Relaxed crystal structures

GaAs (Pnnm), relaxed in r2SCAN:
{"group": "Pnnm", "cell": {"a": 6.65, "b": 20.842, "c": 4.002}, "sites": [["Ga", "4g", 0.8269, 0.0604, 0], ["As", "4g", 0.1985, 0.0581, 0], ["Ga", "4g", 0.3239, 0.2771, 0], ["As", "4g", 0.6965, 0.2779, 0], ["Ga", "4g", 0.825, 0.3884, 0], ["As", "4g", 0.1943, 0.3874, 0]]}

RbGaPo2 (I4/mcm), relaxed in r2SCAN:
{"group": "I4/mcm", "cell": {"a": 9.07, "c": 7.262}, "sites": [["Rb", "4a", 0, 0, 0.25], ["Ga", "4b", 0, 0.5, 0.25], ["Po", "8h", 0.1621, 0.6621, 0]]}

CsGaPo2 (I4/mcm), relaxed in r2SCAN:
{"group": "I4/mcm", "cell": {"a": 9.371, "c": 7.386}, "sites": [["Cs", "4a", 0, 0, 0.25], ["Ga", "4b", 0, 0.5, 0.25], ["Po", "8h", 0.1553, 0.6553, 0]]}

CsGaPo2 (C2/c), relaxed in r2SCAN:
{"group": "C2/c", "cell": {"a": 12.292, "b": 12.291, "c": 18.655, "beta": 99.37}, "sites": [["Cs", "8f", 0.0371, 0.1867, 0.4028], ["Cs", "8f", 0.2151, 0.4365, 0.1088], ["Ga", "8f", 0.1041, 0.1888, 0.6709], ["Ga", "8f", 0.1439, 0.4371, 0.8276], ["Po", "4e", 0, 0.4229, 0.25], ["Po", "4e", 0, 0.9505, 0.25], ["Po", "8f", 0.0434, 0.3138, 0.9206], ["Po", "8f", 0.2083, 0.0622, 0.5802], ["Po", "8f", 0.2364, 0.1872, 0.2508]]}

KGaPo2 (I4/mcm), relaxed in r2SCAN:
{"group": "I4/mcm", "cell": {"a": 8.827, "c": 7.186}, "sites": [["K", "4a", 0, 0, 0.25], ["Ga", "4b", 0, 0.5, 0.25], ["Po", "8h", 0.1678, 0.6678, 0]]}

RbGaPo2 (C2/c), relaxed in r2SCAN:
{"group": "C2/c", "cell": {"a": 12.264, "b": 12.246, "c": 17.86, "beta": 102.05}, "sites": [["Rb", "8f", 0.044, 0.2016, 0.3998], ["Rb", "8f", 0.2124, 0.4453, 0.1148], ["Ga", "8f", 0.0962, 0.1723, 0.6648], ["Ga", "8f", 0.1506, 0.4214, 0.8312], ["Po", "4e", 0, 0.4381, 0.25], ["Po", "4e", 0, 0.9673, 0.25], ["Po", "8f", 0.0687, 0.2882, 0.9294], ["Po", "8f", 0.1887, 0.0383, 0.5709], ["Po", "8f", 0.2383, 0.2008, 0.2559]]}

RbGaPo2 (C2/c), relaxed in r2SCAN:
{"group": "C2/c", "cell": {"a": 8.868, "b": 12.342, "c": 7.011, "beta": 119.83}, "sites": [["Rb", "4e", 0, 0.3753, 0.25], ["Ga", "4e", 0, 0.9984, 0.25], ["Po", "8f", 0.1924, 0.1222, 0.1256]]}
